Relaxed structures: Ge0.875Sn0.125/Si0.75Ge0.21875Sn0.03125 on Ge0.9Sn0.1(110)

Each layer is strained to the substrate's lattice, and an alloy is one quasirandom cell.

Bulk Si0.75Ge0.21875Sn0.03125, strained in its (110) plane (7 Ge, 24 Si and 1 Sn atoms), relaxed in r2SCAN+rVV10:
32
Lattice="8.1162 0 0 0 11.478 0 0 0 7.6642" pbc="T T T"
Si 6.063 10.113 0.937
Si 4.087 0.021 0.96
Si 8.085 0.033 0.954
Si 2.037 4.322 0.957
Ge 6.084 4.319 0.963
Si 0.024 5.736 0.975
Si 4.038 5.726 0.954
Ge 2.049 10.139 0.962
Si 0.003 7.244 2.782
Si 4.063 1.431 2.858
Si 8.11 1.475 2.859
Si 2.057 2.831 2.852
Si 6.059 2.81 2.879
Si 4.058 7.135 2.874
Ge 2.051 8.595 2.88
Ge 6.066 8.609 2.851
Si 4.058 0.001 4.788
Si 2.152 4.208 4.794
Si 5.964 4.2 4.79
Si 4.066 5.687 4.794
Sn 8.108 5.654 4.774
Si 2.063 10.086 4.784
Si 6.053 10.064 4.808
Ge 0.001 11.469 4.794
Si 4.06 1.432 6.723
Si 8.114 1.481 6.721
Si 2.055 2.831 6.731
Si 6.062 2.814 6.704
Si 4.084 7.161 6.706
Ge 2.077 8.622 6.696
Si 6.039 8.642 6.726
Ge 8.087 7.278 6.796

A superlattice of the two layers (70 Ge, 48 Si and 10 Sn atoms), relaxed in r2SCAN:
128
Lattice="8.1162 0 0 0 11.478 0 0 0 31.6841" pbc="T T T"
Ge 2.031 4.307 0.94
Ge 8.096 0 0.997
Ge 6.079 4.285 0.977
Ge 4.074 5.743 0.995
Ge 8.094 5.732 1.029
Ge 6.068 10.035 0.962
Ge 2.037 10.056 1.039
Ge 4.067 11.471 1.026
Ge 2.028 2.803 2.879
Ge 4.08 1.473 2.981
Ge 8.083 1.457 2.999
Ge 6.075 2.912 3.017
Ge 4.089 7.179 3.021
Ge 8.072 7.163 3.02
Ge 2.018 8.53 2.968
Ge 6.085 8.658 2.99
Ge 6.068 10.184 4.942
Ge 4.116 0.159 5.044
Sn 2.038 4.244 5.03
Ge 8.035 5.716 4.98
Ge 8.053 0.125 5.07
Ge 6.06 4.294 5.076
Ge 4.116 5.801 5.076
Sn 2.046 10.069 5.072
Sn 0.056 7.103 7.15
Sn 6.012 8.745 7.108
Ge 4.085 1.447 7.165
Ge 8.083 1.445 7.168
Ge 2.026 2.811 7.217
Ge 6.083 2.906 7.153
Ge 4.023 7.11 7.166
Ge 2.127 8.618 7.223
Ge 0 0.016 9.2
Ge 4.063 0.034 9.213
Ge 2.042 4.264 9.215
Ge 6.071 4.285 9.196
Ge 4.064 5.709 9.2
Ge 2.049 10.064 9.195
Ge 8.11 5.634 9.271
Ge 6.077 10.146 9.269
Ge 2.029 8.548 11.132
Ge 4.069 1.462 11.199
Ge 8.103 1.465 11.203
Ge 2.043 2.796 11.155
Ge 6.067 2.884 11.206
Ge 4.086 7.186 11.2
Ge 8.084 7.182 11.172
Ge 6.083 8.657 11.202
Ge 8.031 5.74 13.139
Ge 6.064 4.303 13.242
Ge 6.074 10.155 13.175
Ge 4.123 0.139 13.253
Ge 8.054 0.112 13.264
Sn 2.038 4.272 13.275
Ge 4.126 5.821 13.272
Sn 2.047 10.054 13.257
Ge 6.093 2.93 15.326
Sn 0.048 7.073 15.342
Ge 8.079 1.438 15.364
Ge 4.096 1.457 15.362
Ge 4.031 7.095 15.39
Ge 2.12 8.602 15.409
Sn 6.02 8.758 15.373
Ge 2.023 2.828 15.463
Si 4.085 0.052 17.348
Ge 2.062 10.134 17.325
Si 8.1 0.035 17.355
Si 2.048 4.268 17.424
Ge 6.074 4.304 17.384
Si 0.04 5.607 17.423
Si 4.025 5.676 17.359
Si 6.071 10.226 17.451
Si 0.011 7.243 19.129
Si 0.013 1.477 19.25
Si 4.056 7.128 19.246
Ge 2.059 8.591 19.249
Ge 6.066 8.596 19.246
Si 4.05 1.421 19.264
Si 2.07 2.807 19.296
Si 6.053 2.772 19.267
Sn 8.107 5.66 21.141
Si 2.153 4.216 21.197
Si 5.968 4.191 21.161
Si 4.072 5.681 21.172
Si 6.057 10.039 21.207
Si 2.063 10.069 21.165
Ge 0.001 11.45 21.172
Si 4.061 11.45 21.174
Si 4.061 1.42 23.099
Si 8.115 1.47 23.097
Si 2.056 2.822 23.115
Si 6.064 2.805 23.08
Si 4.089 7.15 23.087
Ge 2.078 8.605 23.078
Si 6.04 8.627 23.122
Ge 8.085 7.264 23.18
Si 4.089 0.011 25.002
Si 8.084 0.022 24.995
Si 2.038 4.307 25
Ge 6.083 4.305 25.008
Si 0.026 5.718 25.023
Si 4.037 5.712 24.995
Ge 2.051 10.128 25.007
Si 6.063 10.103 24.985
Si 0.001 7.227 26.833
Si 4.064 1.422 26.898
Si 8.109 1.466 26.897
Si 2.057 2.815 26.881
Si 6.059 2.799 26.926
Si 4.059 7.121 26.915
Ge 2.05 8.581 26.929
Ge 6.067 8.596 26.892
Si 2.154 4.193 28.81
Si 5.963 4.184 28.843
Sn 8.111 5.634 28.832
Si 4.064 5.665 28.828
Si 2.062 10.082 28.828
Si 6.051 10.06 28.837
Si 4.057 11.464 28.823
Ge 8.114 11.457 28.83
Si 0.002 1.476 30.747
Si 2.057 2.799 30.717
Si 4.083 7.163 30.712
Ge 2.084 8.617 30.739
Si 6.033 8.603 30.715
Si 4.05 1.411 30.753
Si 6.054 2.779 30.75
Ge 8.089 7.293 30.828
